Relaxed structures from a DFT study of the ligand transfer F* + GaCl3 → Cl* + GaFCl2, which hands Cl to a top Al atom (originally bonded to 5 F) on α-AlF3(01-12) at its fivefold site

They can include metastable forms and reference structures, such as a clean host or a free molecule. Learned potentials proposed many of the starting structures, and made any amorphous part.

A slab (Al48Cl3F144Ga), relaxed in r2SCAN+rVV10 with the first 56 atoms held:
196
Lattice="13.872 0 0 0.5614 13.8607 0 0 0 27.5" pbc="T T F"
F 6.68 0.451 6
F 13.616 0.451 6.001
F 3.353 3.916 6
F 10.285 3.914 6.001
F 6.958 7.379 6.001
F 13.898 7.383 6
F 3.633 10.847 6
F 10.57 10.849 6
F 1.965 0.369 7.363
F 8.901 0.369 7.363
F 3.991 1.794 7.396
F 10.927 1.794 7.397
F 5.574 3.834 7.363
F 12.509 3.834 7.362
F 0.663 5.26 7.395
F 7.6 5.259 7.396
F 2.246 7.3 7.363
F 9.181 7.299 7.362
F 4.272 8.725 7.396
F 11.207 8.725 7.395
F 5.854 10.765 7.363
F 12.791 10.765 7.363
F 0.944 12.19 7.396
F 7.88 12.19 7.396
Al 0.153 0.141 7.579
Al 7.089 0.141 7.579
Al 3.762 3.606 7.579
Al 10.697 3.606 7.58
Al 0.434 7.072 7.579
Al 7.37 7.071 7.579
Al 4.042 10.536 7.579
Al 10.978 10.537 7.579
Al 3.605 0.18 7.966
Al 10.541 0.18 7.967
Al 0.277 3.646 7.966
Al 7.214 3.645 7.967
Al 3.886 7.111 7.966
Al 10.822 7.111 7.965
Al 0.559 10.576 7.966
Al 7.494 10.576 7.966
F 6.93 1.913 8.076
F 13.866 1.913 8.076
F 2.002 3.298 8.083
F 8.938 3.297 8.086
F 3.603 5.378 8.076
F 10.539 5.378 8.075
F 5.611 6.763 8.085
F 12.546 6.763 8.082
F 7.211 8.843 8.075
F 14.147 8.843 8.077
F 2.283 10.227 8.084
F 9.219 10.228 8.083
F 3.883 12.308 8.076
F 10.819 12.308 8.077
F 5.891 13.693 8.084
F 12.827 13.693 8.084
F 4.133 3.34 9.419
F 11.063 3.353 9.444
F 0.824 6.8 9.412
F 4.419 10.271 9.424
F 11.357 10.276 9.42
F 1.088 13.735 9.427
F 8.027 13.729 9.419
F 7.735 6.826 9.461
F 3.288 0.601 9.615
F 10.234 0.585 9.621
F 6.91 4.075 9.612
F 13.842 4.069 9.614
F 3.596 7.538 9.619
F 10.492 7.534 9.602
F 7.184 10.981 9.619
F 14.112 11.003 9.613
F 12.681 7.535 10.827
F 5.451 0.598 10.878
F 12.391 0.589 10.893
F 0.677 2.012 10.888
F 7.601 2.01 10.864
F 2.125 4.067 10.881
F 9.072 4.063 10.924
F 4.275 5.484 10.883
F 11.224 5.479 10.926
F 0.951 8.948 10.871
F 7.889 8.941 10.938
F 2.406 10.996 10.872
F 9.345 11.002 10.884
F 4.552 12.412 10.885
F 11.495 12.405 10.914
F 5.75 7.539 10.952
Al 0.271 0.276 11.146
Al 7.206 0.274 11.134
Al 3.876 3.743 11.136
Al 0.557 7.206 11.122
Al 4.157 10.672 11.142
Al 11.095 10.672 11.137
Al 10.822 3.73 11.189
Al 7.501 7.202 11.219
Al 7.346 3.74 11.341
Al 10.967 7.218 11.305
Al 0.695 10.675 11.345
Al 3.739 0.281 11.352
Al 10.676 0.275 11.367
Al 0.415 3.743 11.353
Al 4.029 7.212 11.36
Al 7.628 10.674 11.359
F 3.484 2.043 11.611
F 10.422 2.023 11.617
F 5.587 3.413 11.589
F 12.549 3.397 11.599
F 7.099 5.496 11.625
F 14.032 5.513 11.607
F 2.268 6.887 11.602
F 9.238 6.874 11.626
F 3.763 8.976 11.617
F 10.704 8.978 11.581
F 12.814 10.342 11.608
F 5.871 10.355 11.617
F 7.372 12.438 11.603
F 14.316 12.435 11.619
F 2.547 13.812 11.615
F 9.482 13.806 11.613
F 6.903 0.728 12.87
F 13.834 0.739 12.886
F 10.587 4.112 12.936
F 3.568 4.203 12.873
F 14.113 7.677 12.857
F 3.835 11.137 12.877
F 10.787 11.081 12.897
F 7.679 3.432 13.047
F 11.429 7.076 13.016
F 7.275 7.612 12.981
F 4.119 0.01 13.072
F 11.052 0.007 13.096
F 0.784 3.481 13.079
F 4.394 6.935 13.077
F 1.085 10.4 13.065
F 8.02 10.427 13.075
F 2.107 0.642 14.431
F 4.266 2.143 14.415
F 5.703 4.12 14.425
F 0.957 5.615 14.401
F 7.889 5.571 14.386
F 2.403 7.59 14.398
F 4.539 9.084 14.427
F 12.931 11.036 14.374
F 5.985 11.06 14.411
F 1.214 12.54 14.424
F 8.158 12.536 14.407
Al 0.366 0.422 14.537
Al 7.298 0.404 14.522
F 9.047 0.634 14.467
F 11.239 2.127 14.484
Al 3.968 3.88 14.524
F 12.662 4.144 14.489
Al 0.678 7.345 14.497
F 9.401 7.68 14.463
Al 4.247 10.815 14.527
Al 11.191 10.845 14.556
Al 10.917 3.861 14.681
Al 7.642 7.306 14.715
F 11.506 9.094 14.674
Al 11.138 7.33 14.785
Al 3.876 0.397 14.915
Al 7.463 3.838 14.87
Al 0.55 3.871 14.927
F 10.666 5.62 14.853
Al 4.165 7.326 14.911
Al 0.822 10.794 14.898
Al 7.745 10.799 14.906
Al 10.817 0.413 14.95
F 9.224 3.488 14.976
F 5.668 0.059 15.087
F 12.621 0.078 15.122
F 7.123 2.04 15.102
F 0.23 2.07 15.146
F 2.346 3.536 15.087
F 3.819 5.525 15.129
F 5.932 7.003 15.084
F 12.905 7 15.056
F 0.506 8.983 15.112
F 7.422 9.029 15.104
F 2.616 10.487 15.103
F 9.562 10.503 15.111
F 4.105 12.46 15.134
F 11.075 12.468 15.169
F 3.594 0.815 16.499
F 10.537 0.796 16.544
F 7.221 4.164 16.486
F 0.335 4.322 16.514
F 3.843 7.736 16.492
F 0.481 11.182 16.478
F 7.469 11.225 16.491
F 10.978 7.383 16.56
Cl 8.098 6.885 17.084
Cl 10.945 4.131 17.18
Ga 10.089 6.115 17.689
Cl 10.503 6.596 19.686

A slab (Al48Cl3F144Ga), relaxed in r2SCAN+rVV10 with the first 56 atoms held:
196
Lattice="13.872 0 0 0.5614 13.8607 0 0 0 27.5" pbc="T T F"
F 6.68 0.451 6
F 13.616 0.451 6.001
F 3.353 3.916 6
F 10.285 3.914 6.001
F 6.958 7.379 6.001
F 13.898 7.383 6
F 3.633 10.847 6
F 10.57 10.849 6
F 1.965 0.369 7.363
F 8.901 0.369 7.363
F 3.991 1.794 7.396
F 10.927 1.794 7.397
F 5.574 3.834 7.363
F 12.509 3.834 7.362
F 0.663 5.26 7.395
F 7.6 5.259 7.396
F 2.246 7.3 7.363
F 9.181 7.299 7.362
F 4.272 8.725 7.396
F 11.207 8.725 7.395
F 5.854 10.765 7.363
F 12.791 10.765 7.363
F 0.944 12.19 7.396
F 7.88 12.19 7.396
Al 0.153 0.141 7.579
Al 7.089 0.141 7.579
Al 3.762 3.606 7.579
Al 10.697 3.606 7.58
Al 0.434 7.072 7.579
Al 7.37 7.071 7.579
Al 4.042 10.536 7.579
Al 10.978 10.537 7.579
Al 3.605 0.18 7.966
Al 10.541 0.18 7.967
Al 0.277 3.646 7.966
Al 7.214 3.645 7.967
Al 3.886 7.111 7.966
Al 10.822 7.111 7.965
Al 0.559 10.576 7.966
Al 7.494 10.576 7.966
F 6.93 1.913 8.076
F 13.866 1.913 8.076
F 2.002 3.298 8.083
F 8.938 3.297 8.086
F 3.603 5.378 8.076
F 10.539 5.378 8.075
F 5.611 6.763 8.085
F 12.546 6.763 8.082
F 7.211 8.843 8.075
F 14.147 8.843 8.077
F 2.283 10.227 8.084
F 9.219 10.228 8.083
F 3.883 12.308 8.076
F 10.819 12.308 8.077
F 5.891 13.693 8.084
F 12.827 13.693 8.084
F 4.138 3.339 9.419
F 0.811 6.803 9.422
F 7.747 6.81 9.422
F 4.422 10.272 9.425
F 11.358 10.265 9.418
F 1.096 13.729 9.422
F 8.027 13.737 9.427
F 11.056 3.355 9.461
F 3.302 0.602 9.619
F 10.225 0.607 9.61
F 6.916 4.074 9.614
F 13.838 4.066 9.615
F 3.568 7.538 9.614
F 10.51 7.516 9.619
F 7.18 11.003 9.614
F 14.118 11.001 9.615
F 5.466 0.605 10.9
F 12.396 0.585 10.882
F 0.679 2.006 10.874
F 7.607 2.016 10.886
F 2.127 4.06 10.868
F 9.075 4.066 10.941
F 4.271 5.485 10.877
F 5.731 7.537 10.871
F 12.671 7.522 10.872
F 0.946 8.944 10.88
F 7.884 8.953 10.875
F 2.412 10.995 10.876
F 9.347 10.997 10.875
F 4.563 12.414 10.887
F 11.499 12.405 10.867
F 11.207 5.469 10.95
Al 0.282 0.273 11.136
Al 7.217 0.278 11.149
Al 3.877 3.745 11.135
Al 0.548 7.201 11.14
Al 7.483 7.214 11.138
Al 4.164 10.674 11.142
Al 11.098 10.667 11.132
Al 10.822 3.73 11.223
Al 10.679 0.27 11.327
Al 7.349 3.753 11.346
Al 4.02 7.213 11.35
Al 0.7 10.671 11.348
Al 7.632 10.678 11.349
Al 3.751 0.283 11.357
Al 0.418 3.738 11.351
Al 10.956 7.205 11.357
F 3.492 2.044 11.615
F 10.431 2.012 11.631
F 5.592 3.423 11.593
F 12.552 3.391 11.611
F 7.088 5.52 11.604
F 14.04 5.502 11.614
F 2.267 6.888 11.611
F 9.198 6.898 11.616
F 3.771 8.977 11.615
F 10.708 8.976 11.604
F 5.88 10.352 11.614
F 12.816 10.351 11.609
F 7.381 12.439 11.613
F 14.324 12.436 11.617
F 2.559 13.811 11.616
F 9.496 13.798 11.606
F 6.962 0.722 12.9
F 13.841 0.74 12.872
F 3.558 4.211 12.866
F 7.165 7.696 12.868
F 14.115 7.671 12.875
F 3.857 11.143 12.879
F 10.793 11.14 12.869
F 10.585 4.096 12.99
F 4.155 0.014 13.075
F 0.811 3.455 13.067
F 7.709 3.487 13.051
F 4.405 6.94 13.069
F 11.36 6.969 13.065
F 1.098 10.399 13.065
F 8.021 10.411 13.069
F 11.6 13.827 13.063
F 2.142 0.648 14.392
F 4.291 2.155 14.417
F 12.679 4.064 14.446
F 5.706 4.151 14.358
F 0.932 5.602 14.391
F 7.874 5.637 14.378
F 2.391 7.561 14.43
F 9.325 7.613 14.392
F 4.544 9.081 14.399
F 11.51 9.069 14.402
F 6.01 11.041 14.438
F 12.952 11.038 14.387
F 1.257 12.535 14.404
F 8.169 12.549 14.405
Al 0.411 0.41 14.51
F 11.175 2.055 14.485
Al 3.978 3.892 14.514
Al 0.647 7.336 14.525
Al 7.588 7.366 14.514
Al 4.266 10.817 14.53
Al 11.213 10.785 14.508
Al 7.308 0.424 14.574
F 9.074 0.623 14.633
Al 10.933 3.837 14.748
Al 10.865 0.33 14.853
Al 3.896 0.409 14.915
Al 0.557 3.855 14.91
Al 7.455 3.895 14.87
Al 4.161 7.333 14.913
Al 11.087 7.328 14.898
Al 0.843 10.786 14.901
Al 7.78 10.802 14.911
F 9.209 3.525 15.04
F 12.645 0.044 15.058
F 5.685 0.075 15.127
F 0.254 2.036 15.147
F 7.107 2.096 15.053
F 2.359 3.539 15.073
F 3.841 5.533 15.137
F 10.74 5.572 15.061
F 5.962 7.034 15.09
F 12.896 7.016 15.107
F 0.524 8.992 15.12
F 7.455 9.01 15.134
F 2.639 10.485 15.106
F 9.585 10.481 15.081
F 11.089 12.432 15.137
F 4.132 12.466 15.129
F 7.14 4.335 16.444
F 3.583 0.833 16.49
F 0.35 4.289 16.5
F 3.883 7.775 16.491
F 10.792 7.767 16.475
F 0.521 11.223 16.472
F 7.528 11.239 16.494
F 10.756 0.591 16.584
Cl 11.279 3.58 17.1
Cl 8.172 1.609 17.889
Ga 10.279 1.787 18.009
Cl 11.372 1.199 19.7

A slab (Al48Cl3F144Ga), relaxed in r2SCAN+rVV10 with the first 56 atoms held:
196
Lattice="13.872 0 0 0.5614 13.8607 0 0 0 27.5" pbc="T T F"
F 6.68 0.451 6
F 13.616 0.451 6.001
F 3.353 3.916 6
F 10.285 3.914 6.001
F 6.958 7.379 6.001
F 13.898 7.383 6
F 3.633 10.847 6
F 10.57 10.849 6
F 1.965 0.369 7.363
F 8.901 0.369 7.363
F 3.991 1.794 7.396
F 10.927 1.794 7.397
F 5.574 3.834 7.363
F 12.509 3.834 7.362
F 0.663 5.26 7.395
F 7.6 5.259 7.396
F 2.246 7.3 7.363
F 9.181 7.299 7.362
F 4.272 8.725 7.396
F 11.207 8.725 7.395
F 5.854 10.765 7.363
F 12.791 10.765 7.363
F 0.944 12.19 7.396
F 7.88 12.19 7.396
Al 0.153 0.141 7.579
Al 7.089 0.141 7.579
Al 3.762 3.606 7.579
Al 10.697 3.606 7.58
Al 0.434 7.072 7.579
Al 7.37 7.071 7.579
Al 4.042 10.536 7.579
Al 10.978 10.537 7.579
Al 3.605 0.18 7.966
Al 10.541 0.18 7.967
Al 0.277 3.646 7.966
Al 7.214 3.645 7.967
Al 3.886 7.111 7.966
Al 10.822 7.111 7.965
Al 0.559 10.576 7.966
Al 7.494 10.576 7.966
F 6.93 1.913 8.076
F 13.866 1.913 8.076
F 2.002 3.298 8.083
F 8.938 3.297 8.086
F 3.603 5.378 8.076
F 10.539 5.378 8.075
F 5.611 6.763 8.085
F 12.546 6.763 8.082
F 7.211 8.843 8.075
F 14.147 8.843 8.077
F 2.283 10.227 8.084
F 9.219 10.228 8.083
F 3.883 12.308 8.076
F 10.819 12.308 8.077
F 5.891 13.693 8.084
F 12.827 13.693 8.084
F 4.145 3.339 9.421
F 0.786 6.812 9.449
F 7.731 6.816 9.428
F 4.42 10.269 9.423
F 11.351 10.287 9.416
F 1.09 13.727 9.419
F 8.022 13.737 9.425
F 11.063 3.369 9.455
F 3.288 0.602 9.616
F 10.228 0.574 9.621
F 6.914 4.076 9.617
F 13.837 4.075 9.608
F 3.611 7.533 9.621
F 10.541 7.5 9.616
F 7.177 11.001 9.613
F 14.105 10.997 9.61
F 5.447 0.604 10.883
F 12.385 0.58 10.886
F 0.677 1.999 10.853
F 7.603 2.019 10.879
F 2.139 4.058 10.858
F 9.074 4.069 10.932
F 4.309 5.478 10.894
F 5.755 7.554 10.942
F 0.946 8.936 10.89
F 7.883 8.956 10.895
F 2.403 10.991 10.855
F 9.334 11.028 10.891
F 4.546 12.412 10.891
F 11.485 12.395 10.93
F 11.23 5.48 11.016
F 12.676 7.519 11
Al 0.265 0.269 11.135
Al 7.201 0.284 11.142
Al 3.886 3.742 11.138
Al 4.148 10.669 11.139
Al 11.085 10.668 11.138
Al 10.826 3.721 11.209
Al 0.577 7.192 11.196
Al 7.496 7.21 11.156
Al 0.426 3.728 11.324
Al 0.688 10.667 11.335
Al 7.619 10.688 11.348
Al 3.734 0.281 11.353
Al 10.67 0.264 11.367
Al 7.352 3.751 11.352
Al 4.04 7.207 11.369
Al 10.942 7.223 11.356
F 10.652 8.987 11.521
F 3.487 2.045 11.616
F 10.422 2.008 11.608
F 5.595 3.413 11.606
F 12.562 3.378 11.599
F 7.085 5.515 11.621
F 14.055 5.477 11.631
F 2.308 6.844 11.586
F 9.199 6.856 11.562
F 3.765 8.97 11.622
F 12.803 10.334 11.598
F 5.866 10.355 11.61
F 7.357 12.449 11.612
F 14.31 12.434 11.602
F 2.542 13.814 11.617
F 9.473 13.807 11.619
F 13.825 0.747 12.877
F 6.894 0.753 12.881
F 3.559 4.205 12.883
F 0.411 7.624 12.927
F 7.33 7.675 12.932
F 10.775 10.996 12.922
F 3.826 11.129 12.876
F 0.856 3.4 13.033
F 10.571 4.049 12.953
F 1.098 10.436 13.039
F 4.114 0.011 13.078
F 7.7 3.467 13.066
F 4.442 6.945 13.093
F 11.101 7.222 13.124
F 7.997 10.428 13.068
F 11.605 13.821 13.09
F 12.894 10.998 14.337
F 2.097 0.642 14.428
F 4.248 2.148 14.418
F 11.241 2.069 14.42
F 5.716 4.111 14.42
F 12.712 4.105 14.359
F 1.011 5.537 14.362
F 7.908 5.627 14.375
F 2.453 7.585 14.449
F 5.967 11.074 14.394
F 1.205 12.537 14.394
F 8.127 12.557 14.41
Al 0.358 0.409 14.523
Al 7.291 0.434 14.533
F 9.038 0.629 14.457
Al 3.977 3.885 14.53
F 4.558 9.086 14.459
Al 4.227 10.815 14.529
Al 7.605 7.345 14.612
Al 11.172 10.787 14.594
Al 10.949 3.797 14.697
F 12.856 6.881 14.728
Al 0.721 7.301 14.672
Al 0.573 3.839 14.803
F 10.657 5.543 14.84
Al 3.865 0.398 14.917
Al 10.811 0.376 14.933
Al 7.491 3.871 14.891
Al 4.177 7.329 14.944
F 11.439 9.047 14.947
Al 0.796 10.787 14.862
Al 7.714 10.824 14.896
F 9.236 3.476 15.035
Al 11.129 7.237 14.965
F 9.33 7.583 15.035
F 0.448 9.028 14.993
F 5.66 0.092 15.101
F 12.623 0.066 15.122
F 0.239 2.073 15.141
F 7.136 2.071 15.145
F 2.343 3.543 15.135
F 5.977 6.998 15.13
F 7.392 9.028 15.098
F 2.601 10.483 15.1
F 9.51 10.503 15.098
F 4.096 12.462 15.139
F 3.847 5.52 15.15
F 11.065 12.431 15.171
F 14.323 11.2 16.438
F 3.572 0.824 16.498
F 10.525 0.769 16.523
F 0.228 4.302 16.465
F 7.217 4.347 16.464
F 3.93 7.728 16.539
F 7.429 11.226 16.485
F 11.49 6.951 16.696
Cl 11.358 3.857 16.99
Cl 0.717 7.027 16.983
Ga 12.835 5.583 17.406
Cl 12.814 5.606 19.515

A slab (Al48Cl3F144Ga), relaxed in r2SCAN+rVV10 with the first 56 atoms held:
196
Lattice="13.872 0 0 0.5614 13.8607 0 0 0 27.5" pbc="T T F"
F 6.68 0.451 6
F 13.616 0.451 6.001
F 3.353 3.916 6
F 10.285 3.914 6.001
F 6.958 7.379 6.001
F 13.898 7.383 6
F 3.633 10.847 6
F 10.57 10.849 6
F 1.965 0.369 7.363
F 8.901 0.369 7.363
F 3.991 1.794 7.396
F 10.927 1.794 7.397
F 5.574 3.834 7.363
F 12.509 3.834 7.362
F 0.663 5.26 7.395
F 7.6 5.259 7.396
F 2.246 7.3 7.363
F 9.181 7.299 7.362
F 4.272 8.725 7.396
F 11.207 8.725 7.395
F 5.854 10.765 7.363
F 12.791 10.765 7.363
F 0.944 12.19 7.396
F 7.88 12.19 7.396
Al 0.153 0.141 7.579
Al 7.089 0.141 7.579
Al 3.762 3.606 7.579
Al 10.697 3.606 7.58
Al 0.434 7.072 7.579
Al 7.37 7.071 7.579
Al 4.042 10.536 7.579
Al 10.978 10.537 7.579
Al 3.605 0.18 7.966
Al 10.541 0.18 7.967
Al 0.277 3.646 7.966
Al 7.214 3.645 7.967
Al 3.886 7.111 7.966
Al 10.822 7.111 7.965
Al 0.559 10.576 7.966
Al 7.494 10.576 7.966
F 6.93 1.913 8.076
F 13.866 1.913 8.076
F 2.002 3.298 8.083
F 8.938 3.297 8.086
F 3.603 5.378 8.076
F 10.539 5.378 8.075
F 5.611 6.763 8.085
F 12.546 6.763 8.082
F 7.211 8.843 8.075
F 14.147 8.843 8.077
F 2.283 10.227 8.084
F 9.219 10.228 8.083
F 3.883 12.308 8.076
F 10.819 12.308 8.077
F 5.891 13.693 8.084
F 12.827 13.693 8.084
F 4.133 3.34 9.419
F 11.063 3.353 9.444
F 0.824 6.8 9.412
F 4.419 10.271 9.424
F 11.357 10.276 9.42
F 1.088 13.735 9.427
F 8.027 13.729 9.419
F 7.735 6.826 9.461
F 3.288 0.601 9.615
F 10.234 0.585 9.621
F 6.91 4.076 9.612
F 13.842 4.069 9.614
F 3.596 7.538 9.619
F 10.492 7.534 9.602
F 7.184 10.981 9.619
F 14.112 11.003 9.613
F 12.681 7.535 10.827
F 5.451 0.598 10.877
F 12.391 0.589 10.893
F 0.676 2.012 10.888
F 7.601 2.01 10.863
F 2.125 4.067 10.881
F 9.072 4.063 10.924
F 4.275 5.484 10.883
F 11.224 5.479 10.926
F 0.951 8.948 10.871
F 7.889 8.942 10.938
F 2.405 10.996 10.872
F 9.345 11.002 10.884
F 4.551 12.412 10.885
F 11.495 12.405 10.914
F 5.75 7.539 10.952
Al 0.271 0.276 11.146
Al 7.206 0.274 11.134
Al 3.876 3.743 11.136
Al 0.557 7.206 11.121
Al 4.157 10.672 11.142
Al 11.095 10.672 11.137
Al 10.822 3.73 11.189
Al 7.501 7.202 11.219
Al 7.346 3.74 11.341
Al 10.967 7.219 11.305
Al 0.695 10.676 11.345
Al 3.739 0.281 11.352
Al 10.676 0.275 11.367
Al 0.415 3.743 11.353
Al 4.029 7.212 11.36
Al 7.628 10.674 11.359
F 3.484 2.043 11.611
F 10.422 2.023 11.617
F 5.587 3.413 11.589
F 12.549 3.397 11.599
F 7.099 5.496 11.625
F 14.032 5.513 11.607
F 2.268 6.887 11.602
F 9.238 6.874 11.626
F 3.763 8.976 11.617
F 10.704 8.978 11.581
F 12.814 10.342 11.608
F 5.871 10.355 11.617
F 7.372 12.438 11.603
F 14.316 12.435 11.619
F 2.547 13.812 11.615
F 9.482 13.806 11.613
F 6.903 0.728 12.869
F 13.833 0.739 12.886
F 10.587 4.112 12.936
F 3.567 4.203 12.873
F 14.113 7.677 12.857
F 3.835 11.137 12.877
F 10.787 11.081 12.897
F 7.679 3.432 13.047
F 11.429 7.076 13.016
F 7.275 7.612 12.981
F 4.119 0.01 13.072
F 11.052 0.007 13.096
F 0.784 3.481 13.079
F 4.394 6.935 13.077
F 1.085 10.4 13.065
F 8.02 10.427 13.075
F 2.107 0.643 14.431
F 4.266 2.143 14.415
F 5.703 4.12 14.424
F 0.957 5.615 14.4
F 7.889 5.571 14.386
F 2.403 7.59 14.398
F 4.539 9.084 14.428
F 12.931 11.037 14.374
F 5.985 11.06 14.411
F 1.214 12.54 14.424
F 8.158 12.536 14.407
Al 0.366 0.422 14.537
Al 7.298 0.405 14.522
F 9.047 0.634 14.467
F 11.239 2.127 14.484
Al 3.968 3.88 14.524
F 12.662 4.144 14.489
Al 0.678 7.345 14.496
F 9.401 7.68 14.463
Al 4.247 10.816 14.527
Al 11.191 10.845 14.556
Al 10.917 3.861 14.681
Al 7.642 7.306 14.715
F 11.506 9.094 14.674
Al 11.138 7.33 14.785
Al 3.876 0.397 14.915
Al 7.463 3.838 14.869
Al 0.55 3.871 14.927
F 10.666 5.62 14.853
Al 4.164 7.326 14.912
Al 0.822 10.794 14.898
Al 7.744 10.799 14.906
Al 10.817 0.413 14.95
F 9.224 3.488 14.976
F 5.669 0.059 15.087
F 12.621 0.079 15.122
F 7.123 2.04 15.102
F 0.23 2.07 15.146
F 2.346 3.537 15.087
F 3.819 5.524 15.129
F 5.932 7.003 15.084
F 12.905 7 15.056
F 0.506 8.983 15.112
F 7.422 9.029 15.104
F 2.615 10.487 15.103
F 9.562 10.503 15.111
F 4.105 12.46 15.134
F 11.075 12.468 15.169
F 3.593 0.814 16.499
F 10.536 0.796 16.544
F 7.22 4.165 16.485
F 0.336 4.324 16.514
F 3.842 7.735 16.492
F 0.481 11.182 16.478
F 7.468 11.225 16.491
F 10.978 7.383 16.559
Cl 8.097 6.886 17.085
Cl 10.945 4.132 17.181
Ga 10.089 6.115 17.69
Cl 10.503 6.597 19.685

A slab (Al48Cl3F144Ga), relaxed in r2SCAN+rVV10 with the first 56 atoms held:
196
Lattice="13.872 0 0 0.5614 13.8607 0 0 0 27.5" pbc="T T F"
F 6.68 0.451 6
F 13.616 0.451 6.001
F 3.353 3.916 6
F 10.285 3.914 6.001
F 6.958 7.379 6.001
F 13.898 7.383 6
F 3.633 10.847 6
F 10.57 10.849 6
F 1.965 0.369 7.363
F 8.901 0.369 7.363
F 3.991 1.794 7.396
F 10.927 1.794 7.397
F 5.574 3.834 7.363
F 12.509 3.834 7.362
F 0.663 5.26 7.395
F 7.6 5.259 7.396
F 2.246 7.3 7.363
F 9.181 7.299 7.362
F 4.272 8.725 7.396
F 11.207 8.725 7.395
F 5.854 10.765 7.363
F 12.791 10.765 7.363
F 0.944 12.19 7.396
F 7.88 12.19 7.396
Al 0.153 0.141 7.579
Al 7.089 0.141 7.579
Al 3.762 3.606 7.579
Al 10.697 3.606 7.58
Al 0.434 7.072 7.579
Al 7.37 7.071 7.579
Al 4.042 10.536 7.579
Al 10.978 10.537 7.579
Al 3.605 0.18 7.966
Al 10.541 0.18 7.967
Al 0.277 3.646 7.966
Al 7.214 3.645 7.967
Al 3.886 7.111 7.966
Al 10.822 7.111 7.965
Al 0.559 10.576 7.966
Al 7.494 10.576 7.966
F 6.93 1.913 8.076
F 13.866 1.913 8.076
F 2.002 3.298 8.083
F 8.938 3.297 8.086
F 3.603 5.378 8.076
F 10.539 5.378 8.075
F 5.611 6.763 8.085
F 12.546 6.763 8.082
F 7.211 8.843 8.075
F 14.147 8.843 8.077
F 2.283 10.227 8.084
F 9.219 10.228 8.083
F 3.883 12.308 8.076
F 10.819 12.308 8.077
F 5.891 13.693 8.084
F 12.827 13.693 8.084
F 4.138 3.339 9.419
F 0.812 6.803 9.422
F 7.747 6.81 9.422
F 4.422 10.272 9.424
F 11.358 10.265 9.418
F 1.096 13.729 9.421
F 8.027 13.737 9.427
F 11.056 3.355 9.461
F 3.302 0.602 9.618
F 10.224 0.607 9.61
F 6.916 4.074 9.615
F 13.838 4.066 9.614
F 3.569 7.538 9.614
F 10.51 7.516 9.619
F 7.18 11.003 9.614
F 14.118 11.001 9.615
F 5.466 0.605 10.9
F 12.396 0.585 10.882
F 0.679 2.007 10.873
F 7.607 2.016 10.886
F 2.127 4.061 10.868
F 9.074 4.066 10.941
F 4.271 5.485 10.877
F 11.206 5.469 10.95
F 5.732 7.537 10.871
F 12.671 7.522 10.872
F 0.946 8.944 10.879
F 7.884 8.953 10.875
F 2.412 10.995 10.876
F 9.348 10.997 10.875
F 4.563 12.414 10.887
F 11.499 12.405 10.867
Al 0.281 0.273 11.136
Al 7.216 0.278 11.149
Al 3.877 3.744 11.135
Al 0.549 7.202 11.14
Al 7.484 7.214 11.139
Al 4.164 10.674 11.141
Al 11.099 10.667 11.132
Al 10.822 3.73 11.223
Al 10.679 0.27 11.327
Al 7.349 3.753 11.347
Al 4.021 7.213 11.35
Al 0.7 10.671 11.348
Al 7.633 10.678 11.349
Al 3.751 0.282 11.357
Al 0.417 3.738 11.35
Al 10.956 7.206 11.356
F 3.491 2.043 11.615
F 10.431 2.012 11.631
F 5.591 3.423 11.593
F 12.552 3.391 11.611
F 7.088 5.52 11.604
F 14.04 5.502 11.614
F 2.268 6.888 11.611
F 9.198 6.898 11.616
F 3.771 8.977 11.614
F 10.708 8.976 11.604
F 5.88 10.352 11.614
F 12.816 10.351 11.61
F 7.381 12.439 11.613
F 14.324 12.436 11.617
F 2.558 13.811 11.615
F 9.495 13.798 11.606
F 6.961 0.723 12.9
F 13.84 0.74 12.872
F 3.558 4.209 12.866
F 7.166 7.695 12.869
F 14.116 7.672 12.874
F 3.857 11.142 12.878
F 10.794 11.141 12.87
F 10.583 4.097 12.989
F 4.156 0.016 13.075
F 0.811 3.454 13.066
F 7.707 3.487 13.052
F 4.407 6.941 13.069
F 11.359 6.969 13.065
F 1.097 10.399 13.066
F 8.024 10.41 13.069
F 11.6 13.827 13.063
F 2.141 0.65 14.385
F 4.288 2.154 14.428
F 12.677 4.065 14.44
F 5.703 4.15 14.359
F 0.935 5.603 14.389
F 7.873 5.637 14.382
F 2.393 7.563 14.428
F 9.327 7.614 14.398
F 4.547 9.08 14.4
F 11.51 9.069 14.398
F 6.011 11.039 14.434
F 12.953 11.038 14.392
F 1.256 12.536 14.403
F 8.168 12.549 14.403
Al 0.41 0.411 14.51
F 11.173 2.057 14.484
Al 3.976 3.892 14.515
Al 0.649 7.337 14.524
Al 7.589 7.367 14.515
Al 4.267 10.815 14.527
Al 11.213 10.786 14.509
Al 7.306 0.423 14.574
F 9.072 0.622 14.632
Al 10.932 3.838 14.748
Al 10.864 0.331 14.853
Al 3.892 0.406 14.915
Al 0.555 3.857 14.909
Al 7.453 3.895 14.873
Al 4.162 7.332 14.913
Al 11.09 7.329 14.897
Al 0.845 10.787 14.903
Al 7.781 10.802 14.91
F 9.208 3.527 15.041
F 12.644 0.046 15.059
F 5.683 0.076 15.128
F 0.255 2.037 15.149
F 7.107 2.094 15.056
F 2.356 3.542 15.075
F 3.84 5.534 15.134
F 10.739 5.573 15.061
F 5.962 7.033 15.091
F 12.898 7.013 15.103
F 0.524 8.992 15.123
F 7.455 9.01 15.135
F 2.641 10.484 15.104
F 9.586 10.481 15.083
F 11.089 12.433 15.137
F 4.133 12.464 15.125
F 7.135 4.332 16.446
F 3.569 0.817 16.491
F 0.341 4.296 16.497
F 3.884 7.772 16.49
F 10.806 7.77 16.476
F 0.53 11.224 16.475
F 7.524 11.244 16.492
F 10.752 0.594 16.584
Cl 11.28 3.584 17.099
Cl 8.177 1.62 17.903
Ga 10.285 1.791 18.012
Cl 11.388 1.203 19.696
